Relaxed structures from a DFT study of CCHCCHCHCC adsorbed on Ru(0001)

They can include metastable forms and reference structures, such as a clean host or a free molecule. Learned potentials proposed many of the starting structures, and made any amorphous part.

A slab (C7H3Ru64), relaxed in rev-vdW-DF2 with the first 32 atoms held:
74
Lattice="10.8425 0 0 -5.4212 9.3898 0 0 0 22.5" pbc="T T F"
Ru 0 1.565 6
Ru 2.711 1.565 6
Ru 5.421 1.565 6
Ru 8.132 1.565 6
Ru -1.355 3.912 6
Ru 1.355 3.912 6
Ru 4.066 3.912 6
Ru 6.777 3.912 6
Ru -2.711 6.26 6
Ru 0 6.26 6
Ru 2.711 6.26 6
Ru 5.421 6.26 6
Ru -4.066 8.607 6
Ru -1.355 8.607 6
Ru 1.355 8.607 6
Ru 4.066 8.607 6
Ru 1.355 0.783 8.138
Ru 4.066 0.783 8.138
Ru 6.777 0.783 8.138
Ru 9.487 0.783 8.138
Ru 0 3.13 8.138
Ru 2.711 3.13 8.138
Ru 5.421 3.13 8.138
Ru 8.132 3.13 8.138
Ru -1.355 5.477 8.138
Ru 1.355 5.477 8.138
Ru 4.066 5.477 8.138
Ru 6.777 5.477 8.138
Ru -2.711 7.825 8.138
Ru 0 7.825 8.138
Ru 2.711 7.825 8.138
Ru 5.421 7.825 8.138
Ru -0.001 1.559 10.235
Ru 4.08 3.906 10.23
Ru -2.685 6.262 10.234
Ru 2.719 1.573 10.271
Ru 5.42 1.554 10.252
Ru 8.139 1.557 10.274
Ru -1.364 3.906 10.28
Ru 1.373 3.907 10.288
Ru 6.777 3.91 10.275
Ru 0.002 6.247 10.274
Ru 2.704 6.26 10.256
Ru 5.435 6.252 10.266
Ru -4.078 8.588 10.278
Ru -1.361 8.606 10.275
Ru 1.361 8.604 10.271
Ru 4.065 8.607 10.277
Ru 4.045 0.758 12.336
Ru 6.791 0.78 12.329
Ru 8.113 3.121 12.336
Ru -1.376 5.468 12.327
Ru 1.331 5.535 12.341
Ru -2.731 7.805 12.329
Ru -0.006 7.82 12.324
Ru 2.706 7.832 12.331
Ru 5.404 7.801 12.333
Ru 1.451 0.695 12.356
Ru 9.384 0.731 12.421
Ru 5.348 3.088 12.411
Ru -0.005 3.219 12.383
Ru 4.024 5.462 12.352
Ru 6.807 5.481 12.406
Ru 2.695 3.105 12.481
C 0.011 1.464 13.513
C 5.592 4.784 13.742
C 4.402 4.258 14.136
C 1.727 3.042 14.278
C 0.452 2.421 14.479
C 3.636 4.179 15.342
H -0.13 2.624 15.39
C 2.364 3.685 15.397
H 4.105 4.58 16.247
H 1.834 3.695 16.356

A slab (C7H3Ru64), relaxed in rev-vdW-DF2 with the first 32 atoms held:
74
Lattice="10.8425 0 0 -5.4212 9.3898 0 0 0 22.5" pbc="T T F"
Ru 0 1.565 6
Ru 2.711 1.565 6
Ru 5.421 1.565 6
Ru 8.132 1.565 6
Ru -1.355 3.912 6
Ru 1.355 3.912 6
Ru 4.066 3.912 6
Ru 6.777 3.912 6
Ru -2.711 6.26 6
Ru 0 6.26 6
Ru 2.711 6.26 6
Ru 5.421 6.26 6
Ru -4.066 8.607 6
Ru -1.355 8.607 6
Ru 1.355 8.607 6
Ru 4.066 8.607 6
Ru 1.355 0.783 8.138
Ru 4.066 0.783 8.138
Ru 6.777 0.783 8.138
Ru 9.487 0.783 8.138
Ru 0 3.13 8.138
Ru 2.711 3.13 8.138
Ru 5.421 3.13 8.138
Ru 8.132 3.13 8.138
Ru -1.355 5.477 8.138
Ru 1.355 5.477 8.138
Ru 4.066 5.477 8.138
Ru 6.777 5.477 8.138
Ru -2.711 7.825 8.138
Ru 0 7.825 8.138
Ru 2.711 7.825 8.138
Ru 5.421 7.825 8.138
Ru 0.002 1.556 10.245
Ru 4.071 3.909 10.239
Ru -2.686 6.253 10.249
Ru 2.708 6.256 10.241
Ru -1.353 8.588 10.245
Ru 2.7 1.573 10.276
Ru 5.435 1.552 10.251
Ru 8.145 1.557 10.272
Ru -1.355 3.899 10.282
Ru 1.364 3.898 10.277
Ru 6.79 3.911 10.261
Ru 0 6.261 10.29
Ru 5.431 6.253 10.285
Ru -4.056 8.604 10.29
Ru 1.356 8.599 10.277
Ru 4.071 8.6 10.269
Ru 4.092 0.804 12.342
Ru 6.821 0.802 12.32
Ru 9.507 0.772 12.326
Ru -0.02 3.131 12.318
Ru 8.151 3.091 12.331
Ru -1.353 5.414 12.326
Ru 1.327 5.498 12.322
Ru 2.692 7.8 12.327
Ru 5.426 7.859 12.339
Ru 1.373 0.744 12.428
Ru 5.455 3.064 12.373
Ru 4.073 5.502 12.364
Ru 6.776 5.471 12.447
Ru -2.808 7.736 12.383
Ru 0.066 7.783 12.423
Ru 2.639 3.179 12.48
C -1.401 8.512 13.58
C 5.504 4.731 13.787
C 2.683 1.104 14.029
C 4.487 3.855 14.033
C 3.754 0.244 14.443
C 2.407 2.438 14.565
C 3.232 3.602 14.66
H 1.437 2.546 15.065
H 2.799 4.439 15.222
H 4.421 0.52 15.27

A slab (C7H3Ru64), relaxed in rev-vdW-DF2 with the first 32 atoms held:
74
Lattice="10.8425 0 0 -5.4212 9.3898 0 0 0 22.5" pbc="T T F"
Ru 0 1.565 6
Ru 2.711 1.565 6
Ru 5.421 1.565 6
Ru 8.132 1.565 6
Ru -1.355 3.912 6
Ru 1.355 3.912 6
Ru 4.066 3.912 6
Ru 6.777 3.912 6
Ru -2.711 6.26 6
Ru 0 6.26 6
Ru 2.711 6.26 6
Ru 5.421 6.26 6
Ru -4.066 8.607 6
Ru -1.355 8.607 6
Ru 1.355 8.607 6
Ru 4.066 8.607 6
Ru 1.355 0.783 8.138
Ru 4.066 0.783 8.138
Ru 6.777 0.783 8.138
Ru 9.487 0.783 8.138
Ru 0 3.13 8.138
Ru 2.711 3.13 8.138
Ru 5.421 3.13 8.138
Ru 8.132 3.13 8.138
Ru -1.355 5.477 8.138
Ru 1.355 5.477 8.138
Ru 4.066 5.477 8.138
Ru 6.777 5.477 8.138
Ru -2.711 7.825 8.138
Ru 0 7.825 8.138
Ru 2.711 7.825 8.138
Ru 5.421 7.825 8.138
Ru 2.717 1.556 10.243
Ru -1.357 3.894 10.23
Ru -2.722 6.269 10.243
Ru 0.005 1.553 10.264
Ru 5.408 1.557 10.288
Ru 8.135 1.555 10.27
Ru 1.351 3.916 10.265
Ru 4.086 3.918 10.262
Ru 6.785 3.919 10.282
Ru 0.028 6.265 10.252
Ru 2.721 6.255 10.274
Ru 5.433 6.253 10.275
Ru -4.043 8.591 10.265
Ru -1.374 8.614 10.295
Ru 1.363 8.614 10.274
Ru 4.064 8.612 10.273
Ru 6.739 0.785 12.338
Ru 9.496 0.776 12.337
Ru 8.151 3.075 12.324
Ru 5.463 3.15 12.337
Ru -1.288 5.428 12.272
Ru 1.377 5.512 12.34
Ru 4.1 5.481 12.335
Ru 2.715 7.818 12.327
Ru 5.395 7.838 12.334
Ru 0.023 7.872 12.33
Ru 1.265 0.704 12.379
Ru 0.004 3.115 12.388
Ru 2.714 3.231 12.351
Ru 6.748 5.436 12.435
Ru -2.698 7.783 12.444
Ru 4.076 0.772 12.463
C 2.573 1.602 13.59
C -2.618 6.162 13.713
C 0.851 3.342 14.241
C -1.621 5.404 14.278
C 2.133 2.671 14.455
H 2.743 2.949 15.328
C 0.27 4.104 15.297
C -0.879 4.919 15.347
H 0.753 3.963 16.275
H -1.19 5.242 16.348

A slab (C7H3Ru64), relaxed in rev-vdW-DF2 with the first 32 atoms held:
74
Lattice="10.8425 0 0 -5.4212 9.3898 0 0 0 22.5" pbc="T T F"
Ru 0 1.565 6
Ru 2.711 1.565 6
Ru 5.421 1.565 6
Ru 8.132 1.565 6
Ru -1.355 3.912 6
Ru 1.355 3.912 6
Ru 4.066 3.912 6
Ru 6.777 3.912 6
Ru -2.711 6.26 6
Ru 0 6.26 6
Ru 2.711 6.26 6
Ru 5.421 6.26 6
Ru -4.066 8.607 6
Ru -1.355 8.607 6
Ru 1.355 8.607 6
Ru 4.066 8.607 6
Ru 1.355 0.783 8.138
Ru 4.066 0.783 8.138
Ru 6.777 0.783 8.138
Ru 9.487 0.783 8.138
Ru 0 3.13 8.138
Ru 2.711 3.13 8.138
Ru 5.421 3.13 8.138
Ru 8.132 3.13 8.138
Ru -1.355 5.477 8.138
Ru 1.355 5.477 8.138
Ru 4.066 5.477 8.138
Ru 6.777 5.477 8.138
Ru -2.711 7.825 8.138
Ru 0 7.825 8.138
Ru 2.711 7.825 8.138
Ru 5.421 7.825 8.138
Ru 5.453 1.565 10.23
Ru 5.425 6.244 10.241
Ru -1.346 8.592 10.227
Ru 0.008 1.56 10.277
Ru 2.706 1.553 10.263
Ru 8.149 1.559 10.267
Ru -1.356 3.908 10.278
Ru 1.355 3.9 10.266
Ru 4.069 3.909 10.272
Ru 6.768 3.912 10.271
Ru -2.705 6.288 10.308
Ru -0.003 6.255 10.264
Ru 2.718 6.25 10.255
Ru -4.039 8.599 10.312
Ru 1.347 8.598 10.271
Ru 4.06 8.608 10.258
Ru 4.094 0.829 12.297
Ru 6.82 0.791 12.315
Ru 9.467 0.785 12.316
Ru 2.7 3.146 12.326
Ru 5.408 3.071 12.312
Ru 8.114 3.122 12.324
Ru -0.004 3.152 12.325
Ru -1.374 5.437 12.347
Ru 1.378 5.471 12.327
Ru 2.67 7.84 12.313
Ru 3.962 5.392 12.399
Ru 6.873 5.401 12.387
Ru 0.054 7.773 12.405
Ru 5.346 7.816 12.358
Ru 1.309 0.847 12.527
Ru -2.791 7.818 12.643
C 5.415 6.051 13.569
C -1.054 8.58 13.777
C 3.394 0.052 14.079
C -4.287 8.091 14.118
C 5.536 7.153 14.464
C 2.299 0.76 14.649
C 1.079 0.056 14.655
H 0.219 0.403 15.237
H 2.456 1.706 15.168
H 4.792 7.366 15.244

A slab (C7H3Ru64), relaxed in rev-vdW-DF2 with the first 32 atoms held:
74
Lattice="10.8425 0 0 -5.4212 9.3898 0 0 0 22.5" pbc="T T F"
Ru 0 1.565 6
Ru 2.711 1.565 6
Ru 5.421 1.565 6
Ru 8.132 1.565 6
Ru -1.355 3.912 6
Ru 1.355 3.912 6
Ru 4.066 3.912 6
Ru 6.777 3.912 6
Ru -2.711 6.26 6
Ru 0 6.26 6
Ru 2.711 6.26 6
Ru 5.421 6.26 6
Ru -4.066 8.607 6
Ru -1.355 8.607 6
Ru 1.355 8.607 6
Ru 4.066 8.607 6
Ru 1.355 0.783 8.138
Ru 4.066 0.783 8.138
Ru 6.777 0.783 8.138
Ru 9.487 0.783 8.138
Ru 0 3.13 8.138
Ru 2.711 3.13 8.138
Ru 5.421 3.13 8.138
Ru 8.132 3.13 8.138
Ru -1.355 5.477 8.138
Ru 1.355 5.477 8.138
Ru 4.066 5.477 8.138
Ru 6.777 5.477 8.138
Ru -2.711 7.825 8.138
Ru 0 7.825 8.138
Ru 2.711 7.825 8.138
Ru 5.421 7.825 8.138
Ru 0.009 1.55 10.227
Ru 1.386 3.912 10.23
Ru 1.36 8.591 10.241
Ru 2.703 1.556 10.27
Ru 5.415 1.566 10.258
Ru 8.16 1.556 10.313
Ru -1.36 3.9 10.263
Ru 4.083 3.906 10.268
Ru 6.785 3.907 10.277
Ru -2.711 6.248 10.266
Ru 0.003 6.256 10.272
Ru 2.702 6.259 10.272
Ru 5.421 6.255 10.279
Ru -4.069 8.601 10.264
Ru -1.347 8.598 10.255
Ru 4.071 8.635 10.308
Ru 4.027 0.797 12.313
Ru 2.754 3.138 12.315
Ru 5.401 3.133 12.316
Ru 0.027 3.175 12.297
Ru 1.342 5.418 12.312
Ru -1.366 5.493 12.326
Ru 4.049 5.47 12.324
Ru 6.773 5.5 12.325
Ru -2.688 7.818 12.327
Ru 5.403 7.785 12.347
Ru 1.411 0.73 12.403
Ru 6.702 0.775 12.358
Ru -0.104 7.74 12.399
Ru 2.807 7.748 12.387
Ru 8.086 3.193 12.527
Ru 9.407 0.776 12.645
C 1.348 8.4 13.568
C 0.314 1.539 13.778
C 7.908 1.05 14.119
C -0.672 2.386 14.079
C 6.889 0.112 14.464
C 7.858 2.404 14.656
C -1.761 3.101 14.653
H 6.144 0.324 15.242
H 7 2.755 15.239
H -1.598 4.046 15.174
